Relaxed structures: MoRh6Ga

In MoRh6Ga, a fraction x of the Rh atoms was replaced by Ir. Every composition used one cell of 8 atoms with 6 of these sites, and the atoms and the lattice relaxed.

MoRh6Ga (P4/mmm), relaxed in r2SCAN+D3(BJ) (our DFT code):
{"group": "P4/mmm", "cell": {"a": 5.381, "c": 3.788}, "sites": [["Ga", "1c", 0.5, 0.5, 0], ["Mo", "1a", 0, 0, 0], ["Rh", "2f", 0, 0.5, 0], ["Rh", "4k", 0.2474, 0.2474, 0.5]]}

MoRh6Ga (P4/mmm), relaxed in OFR2 (VASP):
{"group": "P4/mmm", "cell": {"a": 5.384, "c": 3.79}, "sites": [["Ga", "1c", 0.5, 0.5, 0], ["Mo", "1a", 0, 0, 0], ["Rh", "2f", 0, 0.5, 0], ["Rh", "4k", 0.2472, 0.2472, 0.5]]}

MoIr2Rh4Ga (P4/mmm), relaxed in PBEsol (our DFT code):
{"group": "P4/mmm", "cell": {"a": 5.389, "c": 3.811}, "sites": [["Ga", "1c", 0.5, 0.5, 0], ["Ir", "2f", 0, 0.5, 0], ["Mo", "1a", 0, 0, 0], ["Rh", "4k", 0.2465, 0.2465, 0.5]]}

MoIr2Rh4Ga (P4/mmm), relaxed in OFR2 (VASP):
{"group": "P4/mmm", "cell": {"a": 5.392, "c": 3.821}, "sites": [["Ga", "1c", 0.5, 0.5, 0], ["Ir", "2f", 0, 0.5, 0], ["Mo", "1a", 0, 0, 0], ["Rh", "4k", 0.2467, 0.2467, 0.5]]}

MoIr2Rh4Ga (P4/mmm), relaxed in HSE06 (our DFT code):
{"group": "P4/mmm", "cell": {"a": 5.378, "c": 3.822}, "sites": [["Ga", "1c", 0.5, 0.5, 0], ["Ir", "2f", 0, 0.5, 0], ["Mo", "1a", 0, 0, 0], ["Rh", "4k", 0.2459, 0.2459, 0.5]]}

MoIr4Rh2Ga (P4/mmm), relaxed in PBEsol (our DFT code):
{"group": "P4/mmm", "cell": {"a": 5.414, "c": 3.813}, "sites": [["Ga", "1c", 0.5, 0.5, 0], ["Ir", "4k", 0.2472, 0.2472, 0.5], ["Mo", "1a", 0, 0, 0], ["Rh", "2f", 0, 0.5, 0]]}

MoIr4Rh2Ga (P4/mmm), relaxed in r2SCAN+D3(BJ) (our DFT code):
{"group": "P4/mmm", "cell": {"a": 5.419, "c": 3.81}, "sites": [["Ga", "1c", 0.5, 0.5, 0], ["Ir", "4k", 0.2476, 0.2476, 0.5], ["Mo", "1a", 0, 0, 0], ["Rh", "2f", 0, 0.5, 0]]}

MoIr4Rh2Ga (P4/mmm), relaxed in OFR2 (VASP):
{"group": "P4/mmm", "cell": {"a": 5.426, "c": 3.813}, "sites": [["Ga", "1c", 0.5, 0.5, 0], ["Ir", "4k", 0.2475, 0.2475, 0.5], ["Mo", "1a", 0, 0, 0], ["Rh", "2f", 0, 0.5, 0]]}

MoIr4Rh2Ga (P4/mmm), relaxed in HSE06 (our DFT code):
{"group": "P4/mmm", "cell": {"a": 5.423, "c": 3.796}, "sites": [["Ga", "1c", 0.5, 0.5, 0], ["Ir", "4k", 0.2466, 0.2466, 0.5], ["Mo", "1a", 0, 0, 0], ["Rh", "2f", 0, 0.5, 0]]}

MoIr5RhGa (Pmmm), relaxed in PBEsol (our DFT code):
{"group": "Pmmm", "cell": {"a": 3.821, "b": 5.42, "c": 5.428}, "sites": [["Ga", "1g", 0, 0.5, 0.5], ["Ir", "1c", 0, 0, 0.5], ["Ir", "4v", 0.5, 0.2476, 0.2461], ["Mo", "1a", 0, 0, 0], ["Rh", "1e", 0, 0.5, 0]]}

MoIr5RhGa (Pmmm), relaxed in OFR2 (VASP):
{"group": "Pmmm", "cell": {"a": 3.825, "b": 5.429, "c": 5.439}, "sites": [["Ga", "1g", 0, 0.5, 0.5], ["Ir", "1c", 0, 0, 0.5], ["Ir", "4v", 0.5, 0.2479, 0.2462], ["Mo", "1a", 0, 0, 0], ["Rh", "1e", 0, 0.5, 0]]}

MoIr5RhGa (Pmmm), relaxed in HSE06 (our DFT code):
{"group": "Pmmm", "cell": {"a": 3.81, "b": 5.425, "c": 5.432}, "sites": [["Ga", "1g", 0, 0.5, 0.5], ["Ir", "1c", 0, 0, 0.5], ["Ir", "4v", 0.5, 0.2467, 0.2452], ["Mo", "1a", 0, 0, 0], ["Rh", "1e", 0, 0.5, 0]]}

MoIr6Ga (P4/mmm), relaxed in PBEsol (our DFT code):
{"group": "P4/mmm", "cell": {"a": 5.435, "c": 3.827}, "sites": [["Ga", "1c", 0.5, 0.5, 0], ["Ir", "2f", 0, 0.5, 0], ["Ir", "4k", 0.2462, 0.2462, 0.5], ["Mo", "1a", 0, 0, 0]]}

MoIr6Ga (P4/mmm), relaxed in r2SCAN+D3(BJ) (our DFT code):
{"group": "P4/mmm", "cell": {"a": 5.436, "c": 3.829}, "sites": [["Ga", "1c", 0.5, 0.5, 0], ["Ir", "2f", 0, 0.5, 0], ["Ir", "4k", 0.2466, 0.2466, 0.5], ["Mo", "1a", 0, 0, 0]]}

MoIr6Ga (P4/mmm), relaxed in OFR2 (VASP):
{"group": "P4/mmm", "cell": {"a": 5.444, "c": 3.834}, "sites": [["Ga", "1c", 0.5, 0.5, 0], ["Ir", "2f", 0, 0.5, 0], ["Ir", "4k", 0.2464, 0.2464, 0.5], ["Mo", "1a", 0, 0, 0]]}

MoIr6Ga (P4/mmm), relaxed in HSE06 (our DFT code):
{"group": "P4/mmm", "cell": {"a": 5.433, "c": 3.825}, "sites": [["Ga", "1c", 0.5, 0.5, 0], ["Ir", "2f", 0, 0.5, 0], ["Ir", "4k", 0.2454, 0.2454, 0.5], ["Mo", "1a", 0, 0, 0]]}
